Relaxed structures from a DFT study of the reaction Si-C + CH3OH → Si-OCH3 + H-C of one molecule with one Si-C bond in hydrogenated amorphous silicon carbonitride (SiCN:H) with 39% H (modelled as Si36N22C28H54)

They can include metastable forms, forms that only their symmetry keeps from distorting, and reference structures, such as a clean host or a free molecule. Many lattices were held, and may come from another functional. Learned potentials proposed many of the starting structures, and made any amorphous part.

A cell of the film after the reaction (29 C, 58 H, 22 N, 1 O and 36 Si atoms), relaxed in r2SCAN+rVV10:
146
Lattice="11.2074 -0.1609 0 -0.1613 11.5685 -0.4409 -0.002 -0.445 11.0987" pbc="T T T"
C 5.572 8.361 -0.166
Si 7.983 11.14 -0.176
H 0.054 8.395 -0.102
Si 3.659 2.126 0.026
H 9.357 9.185 0.025
N 3.236 3.82 0.238
N 6.337 11.078 0.247
C 5.539 2.42 0.414
Si 4.611 6.868 0.451
H 1.381 7.405 0.56
N 8.037 6.752 0.662
H 6.027 0.386 0.848
Si 7.34 5.18 0.777
N 5.604 5.459 0.834
Si 2.765 10.991 0.883
Si 4.741 4 1.139
Si 5.722 9.732 1.051
H 5.843 1.876 1.317
N 3.095 1.166 1.359
H 8.664 7.07 1.394
H 2.799 8.082 1.483
H 0.478 11.026 1.477
N 4.2 10.239 1.724
N 8.897 -0.153 1.797
C 3.414 7.251 1.822
H 9.715 0.44 1.873
H 2.769 6.37 1.931
H 0.228 2.031 1.979
C 1.341 10.64 2.03
N 7.071 9.309 2.052
H 1.182 9.56 2.164
H 7.58 3.328 2.425
C 7.903 4.377 2.369
H 8.998 4.384 2.45
H 7.071 8.353 2.402
H 0.766 4.585 2.526
H 9.503 9.045 2.506
Si 8.502 10.156 2.526
C 4.062 3.641 2.809
H 3.804 7.532 2.788
H 10.423 10.963 2.82
Si 3.382 1.912 2.969
H 3.286 4.398 2.973
H 7.492 4.902 3.241
H 5.697 1.306 3.351
Si 0.388 2.442 3.405
N 0.447 4.165 3.394
H 5.36 7.737 3.422
Si 4.411 10.794 3.36
H 4.783 3.737 3.621
C 4.745 1.024 3.821
H 1.221 7.15 3.76
Si 1.534 11.345 3.78
C 1.925 1.683 4.143
H 9.355 2.066 4.117
H 3.855 6.13 4.129
N 8.489 10.817 4.173
N 5.761 10.163 4.294
N 2.952 10.541 4.297
N 10.262 1.673 4.37
Si 10.219 -0.058 4.567
H 7.18 1.885 4.746
Si 5.529 8.485 4.678
C 1.289 6.743 4.781
H 7.932 8.014 4.835
Si 0.534 5.02 4.895
H 5.195 4.634 4.952
N 0.235 11.091 4.97
Si 7.065 11.083 5.121
H 9.51 3.952 5.214
H 9.415 5.719 5.239
Si 3.117 6.758 5.235
H 0.721 7.435 5.418
C 7.054 7.832 5.468
Si 4.98 1.279 5.647
C 6.83 1.362 5.646
C 10.007 4.858 5.571
H 6.955 6.75 5.634
C 3.985 8.366 5.761
Si 2.2 2.493 5.888
Si 3.385 10.173 5.923
N 1.563 4.115 5.957
H 7.322 4.555 6.139
Si 4.88 4.343 6.374
C 4.01 2.626 6.482
H 9.511 1.868 6.65
H 9.991 4.824 6.662
N 4.678 -0.099 6.752
C 3.689 5.782 6.828
H 0.167 2.137 6.947
C 6.698 4.14 6.943
C 7.273 10.559 6.961
Si 0.749 -0.145 7.106
H 10.206 7.023 7.133
Si 7.206 8.666 7.105
C 1.127 1.661 7.191
Si 7.216 2.328 7.188
C 2.075 10.407 7.216
H 1.631 9.416 7.344
Si 2.073 4.99 7.375
Si 4.266 7.476 7.366
H 8.673 6.196 7.527
C 8.952 1.822 7.591
H 1.095 6.093 7.611
O 8.685 8.272 7.684
H 10.212 9.739 7.735
H 6.915 4.73 7.84
C 9.335 7.024 7.794
C 10.364 10.822 7.809
N 5.82 8.041 7.976
Si 5.85 -0.225 8.052
Si 8.815 0.068 8.316
Si 4.44 2.229 8.307
H 9.491 2.414 8.341
C 6.142 1.555 8.509
H 0.822 8.688 8.662
N 2.039 3.955 8.781
H 9.68 6.88 8.826
N 3.395 8.083 8.776
Si 2.973 10.975 8.82
H 10.804 10.977 8.812
Si 1.585 2.255 8.869
N 4.652 3.81 8.98
C 4.779 10.524 8.982
H 5.567 4.052 9.344
Si 4.96 8.719 9.343
C 3.128 1.282 9.388
H 7.348 6.601 9.402
H 8.953 8.944 9.442
H 7.807 4.208 9.511
H 3.408 6.588 9.586
Si 1.918 8.532 9.641
H 0.476 2.089 9.853
Si 3.3 4.316 9.911
H 0.652 6.549 10.11
C 8.345 0.529 10.152
Si 6.934 1.907 10.193
H 5.214 -0.45 10.293
N 3.515 5.906 10.34
N 2.374 10.101 10.311
C 7.821 3.6 10.426
C 8.52 8.952 10.441
H 9.272 1.05 10.458
H 8.893 3.392 10.578
Si 7.403 7.448 10.614
C 0.962 7.383 10.755

A cell of the film with the gas or its products, at a minimum along the reaction's path (29 C, 58 H, 22 N, 1 O and 36 Si atoms), relaxed in r2SCAN+rVV10:
146
Lattice="11.5693 0.2679 -0.4327 0.2692 11.4984 0.0281 -0.4302 0.0328 11.6362" pbc="T T T"
C 7.808 11.163 0.04
Si 8.753 1.074 0.244
H 8.206 3.487 0.208
N 4.898 3.07 0.323
C 5.314 6.99 0.267
H 0.337 3.545 0.501
H 0.442 5.44 0.563
H 3.498 9.825 0.635
C 0.122 2.501 0.711
H 11.353 8.541 0.651
H 9.741 6.595 0.787
C 7.952 2.686 0.921
Si 3.353 3.76 0.88
Si 3.612 6.874 1.01
H 4.722 10.904 1.006
Si 1.704 1.591 1.123
H 10.956 2.792 1.081
H 8.077 6.031 1.07
H 6.07 7.06 1.056
C 0.667 8.924 1.061
Si 0.286 10.755 1.127
C 4.99 0.338 1.167
C 10.107 0.379 1.484
Si 6.21 3.161 1.491
C 8.946 6.496 1.54
Si 6.916 11.091 1.741
H 10.652 1.272 1.819
H 8.521 2.941 1.834
N 1.721 11.502 1.777
H 6.355 4.593 1.873
C 3.3 5.279 1.895
O 8.514 7.767 2.031
C 2.843 2.486 2.205
H 4.004 8.994 2.242
H 9.3 5.84 2.349
H 11.516 6.928 2.345
C 3.405 8.094 2.427
H 9.264 8.235 2.431
Si 4.249 1.32 2.538
H 4.219 5.131 2.491
Si 1.595 8.513 2.643
N 6.215 9.851 2.778
N 7.727 0.435 2.894
N 5.657 2.287 2.91
H 6.75 8.995 2.938
Si 9.625 11.353 3.161
C 0.852 6.957 3.315
H 9.606 9.863 3.252
Si 2.059 5.542 3.366
Si 2.056 11.392 3.456
H 5.57 6.81 3.589
C 3.59 0.142 3.843
Si 2.026 2.717 3.843
N 1.078 4.17 3.844
N 1.394 9.838 3.755
Si 6.811 1.497 3.928
Si 4.24 7.375 3.973
N 0.977 1.322 4.073
H 7.248 3.675 4.209
Si 5.289 10.427 4.173
H 0.57 7.084 4.37
N 7.666 2.823 4.583
H 10.71 5.784 4.623
N 3.278 5.97 4.587
N 10.205 0.296 4.7
H 1.14 9.546 4.686
Si 11.314 1.645 4.836
N 10.438 3.149 4.849
H 5.388 4.466 4.914
C 5.85 0.433 5.098
C 4.688 8.853 5.106
Si -0.077 4.276 5.184
H 9.473 8.688 5.213
Si 4.102 1.115 5.401
C 3.166 2.828 5.378
Si 4.004 4.588 5.439
H 8.511 5.654 5.475
Si 8.893 3.191 5.722
H 3.811 9.15 5.7
H 5.455 8.513 5.821
H 8.277 9.834 5.836
H 6.454 0.272 5.999
C 9.262 9.391 6.027
H 0.731 8.581 6.249
H 1.464 10.206 6.171
Si 10.592 10.693 6.167
C 8.597 4.939 6.301
N 0.88 4.269 6.63
N 0.674 1.505 6.738
C 0.728 9.583 6.701
Si 1.846 2.834 6.813
H 1.439 5.115 6.76
N 3.751 0.341 6.892
H 7.656 4.969 6.865
H 9.396 5.285 6.967
H 9.201 8.813 6.955
H 4.446 10.912 6.952
N 8.469 2.164 7.114
N 4.009 4.994 7.118
H 7.508 2.507 7.258
H 4.123 5.968 7.381
H 5.44 2.959 7.922
H 7.129 11.061 7.894
C 10.569 11.562 7.856
H 2.824 8.704 8.246
Si 0.27 0.898 8.292
Si 4.258 3.785 8.329
Si 1.603 9.561 8.349
Si 3.235 0.834 8.44
Si 8.748 0.986 8.357
C 2.755 2.671 8.426
H 0.604 6.111 8.678
N 7.693 11.394 8.671
H 11.13 5.053 8.787
C 1.989 11.321 8.834
H 9.215 8.666 9.14
H 10.758 6.741 9.229
H 5.514 1.167 9.264
Si 10.843 10.412 9.381
N 0.125 2.226 9.469
C -0.005 5.747 9.511
H 4.582 4.462 9.6
N 0.555 8.943 9.618
C 4.607 0.757 9.715
H 6.594 9.341 9.793
C 9.341 9.428 9.925
H 5.105 11.197 9.944
H 8.455 2.722 10.023
Si 1.723 2.75 9.995
C 8.934 1.734 10.115
Si 7.711 10.296 10.055
Si 10.735 1.892 10.382
H 3.515 9.519 10.581
Si 1.846 11.323 10.664
H 9.595 8.878 10.838
C -0.016 11.347 11.03
N 1.941 4.128 11.059
Si 0.988 5.584 11.065
H 6.287 0.258 11.177
C 2.25 1.434 11.199
Si 1.307 8.575 11.178
H 5.1 6.146 11.282
H 4.98 7.915 11.275
C 2.695 9.784 11.258
Si 4.087 1.453 11.377
N 1.944 6.986 11.384

A cell of the film with the gas or its products, at a minimum along the reaction's path (29 C, 58 H, 22 N, 1 O and 36 Si atoms), relaxed in r2SCAN+rVV10:
146
Lattice="11.5693 0.2679 -0.4327 0.2692 11.4984 0.0281 -0.4302 0.0328 11.6362" pbc="T T T"
H 5.611 6.216 -0.177
N 2.466 6.895 -0.064
Si 4.597 1.355 -0.036
H 5.622 7.954 0.221
H 8.155 3.239 0.296
Si 8.744 0.839 0.405
N 4.948 3.006 0.554
H 0.342 3.449 0.613
C 5.41 6.953 0.608
C 7.991 10.729 0.583
H 0.462 5.414 0.676
H 8.73 9.934 0.738
H 11.375 8.465 0.76
C 0.14 2.412 0.873
H 3.52 9.791 0.856
C 7.936 2.466 1.051
Si 3.404 3.693 1.091
Si 3.666 6.821 1.237
C 0.697 8.841 1.209
H 4.827 10.823 1.21
Si 1.74 1.53 1.308
H 10.992 2.731 1.258
Si 0.314 10.67 1.293
C 5.076 0.266 1.389
H 6.1 6.765 1.437
C 10.141 0.298 1.662
Si 6.268 3.054 1.717
H 8.579 2.74 1.907
N 1.742 11.437 1.945
H 10.664 1.216 1.956
H 6.506 4.477 2.074
C 3.352 5.218 2.099
Si 6.956 11.03 2.095
C 2.885 2.414 2.398
H 11.518 6.866 2.543
H 4.01 8.948 2.458
C 3.415 8.045 2.642
H 4.265 5.072 2.706
Si 4.29 1.247 2.754
Si 1.595 8.449 2.815
N 6.217 9.788 3.086
N 7.788 0.388 3.197
N 5.698 2.217 3.156
H 6.789 8.981 3.334
H 9.624 9.798 3.402
Si 9.688 11.282 3.363
Si 2.092 5.489 3.541
C 0.87 6.891 3.489
Si 2.06 11.337 3.631
H 5.577 6.796 3.844
N 1.372 9.787 3.91
Si 2.068 2.66 4.029
N 1.127 4.113 4.003
C 3.853 11.583 4.083
N 1.009 1.278 4.246
Si 6.841 1.421 4.198
Si 4.232 7.343 4.204
Si 5.256 10.375 4.441
H 0.613 7.018 4.55
H 10.761 5.745 4.76
N 3.283 5.925 4.785
H 1.176 9.493 4.855
N 10.564 11.73 4.906
Si 11.352 1.617 5.011
N 7.659 2.703 4.971
N 10.47 3.116 4.951
H 6.962 3.454 5.004
H 5.406 4.455 5.13
H 10.347 8.553 5.085
C 5.838 0.354 5.311
Si -0.04 4.231 5.318
C 4.651 8.804 5.362
H 8.509 5.641 5.459
Si 4.12 1.073 5.613
C 3.198 2.789 5.574
Si 4.01 4.555 5.644
H 8.811 9.189 5.678
Si 8.985 3.223 5.918
C 9.859 9.04 5.938
H 3.78 9.087 5.97
H 5.428 8.463 6.065
H 6.725 11.655 6.218
C 8.638 5.008 6.343
Si 10.839 10.59 6.274
H 1.077 8.597 6.393
H 1.793 10.233 6.377
N 0.894 4.221 6.786
H 9.919 8.347 6.786
N 0.72 1.476 6.915
H 7.705 5.034 6.92
H 1.42 5.084 6.937
C 1.031 9.596 6.851
Si 1.88 2.804 7.004
H 9.425 5.457 6.961
N 3.829 0.324 7.128
H 4.593 10.931 7.211
N 3.999 4.987 7.314
H 7.781 8.867 7.401
N 9 2.438 7.486
H 4.035 5.972 7.557
C 10.694 11.447 7.967
H 6.621 0.368 8.102
H 9.494 3.095 8.102
H 5.476 3.024 8.166
H 6.008 7.648 8.162
N 7.809 11.429 8.166
Si 8.902 0.962 8.408
Si 0.354 0.833 8.46
Si 4.262 3.806 8.55
H 2.997 8.687 8.523
C 2.786 2.648 8.632
Si 1.767 9.533 8.553
Si 7.813 9.761 8.578
Si 3.328 0.825 8.675
H 0.85 6.099 8.845
C 2.087 11.294 9.048
C 5.946 8.012 9.197
H -0.198 4.732 9.264
H 10.918 6.663 9.276
O 6.354 9.383 9.281
H 9.564 8.297 9.438
H 5.577 1.378 9.536
H 4.913 7.939 9.542
Si 10.906 10.309 9.463
C 0.184 5.695 9.615
N 0.156 2.137 9.673
C 9.293 9.34 9.655
H 4.536 4.518 9.816
H 6.574 7.374 9.831
N 0.662 8.873 9.765
C 4.742 0.788 9.93
H 5.385 11.262 10.085
H 8.395 2.492 10.191
Si 1.759 2.683 10.207
C 8.93 1.531 10.257
Si 10.743 1.767 10.565
H 8.95 9.344 10.694
H 3.606 9.496 10.819
Si 1.894 11.261 10.865
Si 1.071 5.532 11.234
C 0.004 11.23 11.183
N 1.987 4.057 11.274
C 2.311 1.366 11.402
Si 1.38 8.513 11.35
H 6.917 10.485 11.38
C 2.755 9.733 11.467

A cell of the film after the reaction (29 C, 58 H, 22 N, 1 O and 36 Si atoms), relaxed in r2SCAN+rVV10:
146
Lattice="11.5693 0.2679 -0.4327 0.2692 11.4984 0.0281 -0.4302 0.0328 11.6362" pbc="T T T"
H 5.61 6.209 -0.173
N 2.467 6.895 -0.063
Si 4.597 1.357 -0.037
H 5.628 7.947 0.224
H 8.156 3.241 0.298
Si 8.744 0.841 0.406
N 4.948 3.007 0.555
H 0.342 3.45 0.613
C 5.41 6.947 0.611
C 7.99 10.732 0.581
H 0.457 5.416 0.664
H 8.728 9.935 0.734
H 11.375 8.466 0.759
C 0.14 2.413 0.873
H 3.519 9.792 0.858
C 7.936 2.467 1.052
Si 3.404 3.694 1.091
Si 3.665 6.821 1.238
C 0.698 8.842 1.208
H 4.827 10.825 1.207
Si 1.74 1.53 1.308
H 10.991 2.731 1.257
Si 0.314 10.671 1.293
C 5.076 0.267 1.388
H 6.098 6.755 1.442
C 10.141 0.298 1.663
Si 6.268 3.055 1.717
H 8.579 2.74 1.91
N 1.742 11.437 1.945
H 10.664 1.215 1.957
H 6.505 4.478 2.076
C 3.35 5.218 2.101
Si 6.956 11.03 2.094
C 2.884 2.414 2.397
H 11.517 6.866 2.543
H 4.01 8.948 2.458
C 3.415 8.046 2.642
H 4.263 5.071 2.707
Si 4.29 1.248 2.753
Si 1.595 8.449 2.815
N 6.216 9.788 3.084
N 7.788 0.388 3.196
N 5.697 2.217 3.156
H 6.789 8.982 3.332
H 9.623 9.797 3.402
Si 9.688 11.281 3.363
Si 2.09 5.489 3.542
C 0.869 6.891 3.489
Si 2.06 11.337 3.63
H 5.576 6.796 3.845
N 1.372 9.788 3.91
Si 2.068 2.661 4.028
N 1.126 4.112 4.002
C 3.853 11.583 4.082
N 1.009 1.278 4.246
Si 6.841 1.421 4.198
Si 4.232 7.344 4.205
Si 5.256 10.375 4.44
H 0.612 7.019 4.55
H 10.76 5.743 4.76
N 3.282 5.926 4.786
H 1.174 9.494 4.854
N 10.565 11.729 4.905
Si 11.352 1.616 5.01
N 7.659 2.703 4.969
N 10.47 3.114 4.953
H 6.96 3.453 5.004
H 5.405 4.456 5.134
H 10.35 8.552 5.088
C 5.838 0.354 5.311
Si -0.041 4.23 5.317
C 4.65 8.805 5.362
H 8.511 5.639 5.457
Si 4.12 1.073 5.612
C 3.198 2.789 5.574
Si 4.009 4.557 5.645
H 8.813 9.187 5.678
Si 8.983 3.221 5.919
C 9.861 9.039 5.939
H 3.778 9.089 5.968
H 5.426 8.465 6.066
H 6.726 11.653 6.217
C 8.639 5.008 6.342
Si 10.84 10.59 6.274
H 1.078 8.598 6.393
H 1.794 10.233 6.377
N 0.893 4.22 6.786
H 9.921 8.348 6.788
N 0.721 1.475 6.914
H 7.704 5.036 6.918
H 1.418 5.083 6.936
C 1.032 9.597 6.851
Si 1.881 2.803 7.003
H 9.425 5.457 6.961
N 3.829 0.324 7.128
H 4.591 10.93 7.211
N 3.997 4.99 7.315
H 7.782 8.862 7.404
N 8.992 2.438 7.488
H 3.987 5.974 7.561
C 10.695 11.447 7.966
H 6.623 0.362 8.093
H 9.471 3.099 8.109
H 5.474 3.028 8.16
H 6.014 7.639 8.171
N 7.81 11.424 8.168
Si 8.901 0.96 8.408
Si 0.354 0.833 8.46
Si 4.261 3.808 8.55
H 2.998 8.687 8.524
C 2.786 2.648 8.632
Si 1.768 9.534 8.553
Si 7.815 9.756 8.581
Si 3.329 0.826 8.675
H 0.865 6.105 8.838
C 2.088 11.295 9.048
H -0.183 4.736 9.249
C 5.948 8.006 9.204
H 10.929 6.665 9.263
O 6.358 9.377 9.287
H 9.567 8.296 9.443
H 5.578 1.38 9.534
H 4.914 7.935 9.546
Si 10.908 10.309 9.463
C 0.197 5.699 9.604
N 0.156 2.138 9.673
C 9.295 9.34 9.658
H 4.535 4.517 9.817
H 6.574 7.37 9.842
N 0.663 8.874 9.766
C 4.743 0.79 9.93
H 5.387 11.264 10.085
H 8.396 2.493 10.191
Si 1.758 2.683 10.206
C 8.93 1.531 10.257
Si 10.744 1.768 10.565
H 8.952 9.346 10.697
H 3.608 9.498 10.821
Si 1.894 11.262 10.866
Si 1.073 5.533 11.228
C 0.005 11.231 11.183
N 1.988 4.058 11.274
C 2.311 1.367 11.402
Si 1.381 8.514 11.351
H 6.916 10.492 11.378
C 2.756 9.734 11.468

A cell of the film after the gas was taken out (28 C, 54 H, 22 N and 36 Si atoms), relaxed in r2SCAN+rVV10:
140
Lattice="11.5693 0.2679 -0.4327 0.2692 11.4984 0.0281 -0.4302 0.0328 11.6362" pbc="T T T"
C 7.81 11.157 0.045
Si 8.754 1.073 0.246
H 8.208 3.487 0.213
N 4.897 3.071 0.326
C 5.309 6.971 0.256
H 0.335 3.545 0.5
H 0.422 5.445 0.531
H 3.5 9.824 0.636
C 0.122 2.5 0.711
H 11.356 8.542 0.655
C 7.951 2.683 0.921
Si 3.35 3.76 0.88
Si 3.611 6.871 1.012
H 6.083 6.957 1.032
H 4.72 10.903 1.01
Si 1.703 1.591 1.123
H 10.956 2.791 1.081
C 0.669 8.925 1.06
Si 0.287 10.754 1.128
C 4.987 0.339 1.171
C 10.106 0.377 1.486
Si 6.212 3.165 1.49
Si 6.915 11.109 1.748
H 10.648 1.271 1.824
H 8.519 2.934 1.836
N 1.722 11.502 1.777
H 6.365 4.597 1.869
C 3.296 5.278 1.898
C 2.84 2.487 2.206
H 4.002 8.995 2.242
H 11.5 6.942 2.356
C 3.405 8.094 2.428
Si 4.248 1.327 2.539
H 4.214 5.128 2.495
Si 1.592 8.511 2.643
N 6.215 9.858 2.784
N 7.725 0.444 2.896
N 5.655 2.292 2.911
H 6.814 9.077 3.056
H 9.567 9.851 3.229
Si 9.62 11.339 3.16
C 0.848 6.957 3.316
Si 2.052 5.543 3.366
Si 2.053 11.393 3.457
H 5.567 6.814 3.602
C 3.587 0.149 3.845
Si 2.021 2.718 3.844
N 1.075 4.169 3.845
N 1.397 9.838 3.756
Si 6.809 1.504 3.931
Si 4.234 7.379 3.977
N 0.974 1.322 4.073
H 7.252 3.68 4.21
Si 5.278 10.441 4.181
H 0.574 7.088 4.372
N 7.66 2.827 4.593
H 10.7 5.777 4.62
N 3.273 5.973 4.587
N 10.206 0.286 4.699
H 1.116 9.551 4.68
Si 11.31 1.639 4.836
N 10.434 3.142 4.851
H 5.383 4.47 4.917
C 5.847 0.441 5.102
C 4.682 8.86 5.108
Si -0.084 4.272 5.182
H 9.485 8.692 5.202
Si 4.098 1.123 5.404
C 3.162 2.832 5.379
Si 3.998 4.592 5.441
H 8.506 5.647 5.476
Si 8.893 3.19 5.727
H 3.804 9.156 5.701
H 5.447 8.521 5.826
H 8.283 9.823 5.843
H 6.449 0.281 6.004
C 9.27 9.381 6.025
H 1.469 10.196 6.169
Si 10.595 10.688 6.167
C 8.596 4.938 6.306
H 0.733 8.574 6.256
N 0.873 4.265 6.628
N 0.673 1.501 6.737
C 0.732 9.579 6.703
Si 1.841 2.832 6.813
H 1.429 5.112 6.76
N 3.751 0.345 6.893
H 7.656 4.965 6.87
H 9.215 8.793 6.948
H 9.395 5.293 6.967
H 4.448 10.917 6.953
N 8.467 2.16 7.117
N 4.003 4.997 7.12
H 7.506 2.503 7.262
H 4.113 5.971 7.384
H 5.435 2.959 7.913
H 7.124 11.061 7.899
C 10.57 11.559 7.856
H 2.826 8.701 8.249
Si 0.27 0.896 8.292
Si 4.254 3.785 8.326
Si 3.234 0.836 8.442
Si 8.749 0.983 8.359
C 2.752 2.671 8.425
Si 1.607 9.561 8.351
H 11.168 5.064 8.741
H 0.662 6.117 8.661
N 7.694 11.391 8.675
C 1.99 11.321 8.836
H 9.214 8.673 9.126
H 10.796 6.754 9.178
H 5.515 1.17 9.267
Si 10.847 10.411 9.381
N 0.125 2.224 9.47
C 0.031 5.755 9.477
H 4.585 4.457 9.599
N 0.559 8.943 9.619
C 4.608 0.759 9.717
H 6.597 9.337 9.799
C 9.344 9.425 9.92
H 5.105 11.199 9.944
H 8.455 2.717 10.025
Si 1.722 2.751 9.995
C 8.934 1.73 10.116
Si 7.714 10.293 10.057
Si 10.735 1.891 10.383
H 3.518 9.519 10.582
Si 1.847 11.323 10.666
H 9.606 8.863 10.823
C -0.015 11.346 11.031
N 1.94 4.129 11.059
Si 0.989 5.587 11.052
H 6.284 0.243 11.179
C 2.25 1.435 11.2
H 5.051 6.154 11.22
Si 1.309 8.576 11.18
H 4.999 7.924 11.313
C 2.697 9.784 11.258
Si 4.087 1.454 11.378
N 1.946 6.987 11.385

A cell of the film with the gas or its products, at a minimum along the reaction's path (29 C, 58 H, 22 N, 1 O and 36 Si atoms), relaxed in r2SCAN+rVV10:
146
Lattice="11.5693 0.2679 -0.4327 0.2692 11.4984 0.0281 -0.4302 0.0328 11.6362" pbc="T T T"
C 7.773 11.006 0.13
Si 8.722 0.918 0.338
H 8.147 3.32 0.268
C 5.268 6.809 0.331
N 4.864 2.923 0.418
H 0.336 5.31 0.519
H 0.309 3.403 0.591
H 11.32 8.4 0.743
H 3.468 9.676 0.723
C 0.092 2.36 0.805
C 7.917 2.53 1.002
Si 3.319 3.613 0.968
Si 3.573 6.723 1.099
H 6.048 6.739 1.097
C 0.634 8.782 1.149
H 4.683 10.757 1.096
Si 1.671 1.446 1.213
H 10.925 2.652 1.174
Si 0.255 10.611 1.217
C 4.953 0.19 1.258
Si 6.183 3.013 1.578
C 10.343 11.726 1.606
Si 6.879 10.954 1.831
H 10.611 1.126 1.913
H 8.496 2.803 1.904
N 1.69 11.356 1.867
H 6.336 4.444 1.962
C 3.264 5.13 1.984
C 2.81 2.339 2.295
H 3.969 8.846 2.329
H 11.472 6.789 2.429
C 3.372 7.945 2.514
Si 4.215 1.177 2.627
H 4.183 4.982 2.58
Si 1.558 8.364 2.729
N 6.176 9.704 2.868
N 7.691 0.285 2.982
N 5.625 2.139 3.001
H 6.771 8.917 3.134
Si 9.588 11.188 3.248
H 9.543 9.699 3.321
C 0.815 6.806 3.396
Si 2.022 5.394 3.451
Si 2.02 11.245 3.546
H 5.534 6.664 3.687
N 1.364 9.688 3.845
Si 1.992 2.568 3.931
N 1.045 4.019 3.926
Si 6.776 1.342 4.015
C 3.823 11.497 3.961
Si 4.2 7.228 4.064
N 0.942 1.173 4.163
H 7.182 3.508 4.331
Si 5.242 10.287 4.266
H 0.532 6.937 4.45
N 7.627 2.661 4.683
H 10.681 5.634 4.701
N 3.241 5.823 4.675
Si 11.46 4.394 4.83
H 1.107 9.395 4.775
N 10.434 11.643 4.819
Si 11.277 1.493 4.925
N 10.403 3 4.936
H 5.35 4.321 4.989
C 5.814 0.282 5.189
C 4.648 8.708 5.195
H 9.435 8.565 5.283
H 8.485 5.488 5.402
Si 4.067 0.97 5.492
C 3.133 2.681 5.466
Si 3.97 4.441 5.527
Si 8.861 3.06 5.801
H 3.769 9.003 5.788
H 5.413 8.37 5.913
H 8.239 9.671 5.979
C 9.235 9.236 6.125
H 6.687 11.616 6.117
C 8.541 4.837 6.281
H 0.687 8.432 6.348
H 1.428 10.055 6.26
Si 10.556 10.549 6.26
N 0.847 4.116 6.707
N 0.638 1.357 6.825
H 7.576 4.903 6.8
H 1.405 4.962 6.836
C 0.691 9.437 6.794
Si 1.813 2.683 6.899
H 9.316 5.247 6.941
N 3.713 0.191 6.98
H 9.212 8.629 7.036
H 4.397 10.758 7.037
N 3.987 4.839 7.207
N 8.452 2.097 7.253
H 7.472 2.399 7.367
H 4.135 5.807 7.475
H 5.39 2.761 7.95
C 10.53 11.428 7.944
H 7.061 10.965 7.987
H 2.786 8.557 8.338
Si 0.235 0.757 8.382
Si 4.247 3.615 8.403
Si 1.568 9.419 8.44
Si 3.2 0.689 8.529
Si 8.717 0.859 8.458
C 2.721 2.523 8.51
H 11.233 4.959 8.698
H 0.814 5.969 8.702
H 8.242 4.091 8.757
N 7.657 11.267 8.753
C 1.954 11.178 8.925
H 8.197 6.412 8.983
H 10.902 6.668 9.111
H 9.187 8.547 9.202
H 5.479 1.032 9.357
O 7.598 4.447 9.39
C 0.109 5.633 9.469
Si 10.812 10.279 9.471
N 0.09 2.085 9.56
H 4.596 4.259 9.68
N 0.519 8.805 9.71
C 4.574 0.614 9.805
C 8.046 5.728 9.83
H 6.562 9.203 9.86
C 9.306 9.294 10.001
H 5.075 11.054 10.031
Si 1.693 2.606 10.081
Si 7.675 10.161 10.131
C 8.907 1.569 10.22
H 8.4 2.543 10.153
H 8.981 5.658 10.404
Si 10.704 1.748 10.478
H 7.263 6.136 10.473
H 3.484 9.369 10.669
Si 1.817 11.178 10.755
H 9.561 8.729 10.905
N 1.91 3.985 11.145
Si 0.967 5.446 11.098
C -0.042 11.205 11.122
C 2.217 1.291 11.289
H 4.97 6.011 11.263
Si 1.272 8.435 11.269
C 2.665 9.638 11.346
H 6.519 11.6 11.299
H 4.981 7.78 11.42
Si 4.054 1.31 11.466
N 1.905 6.844 11.478
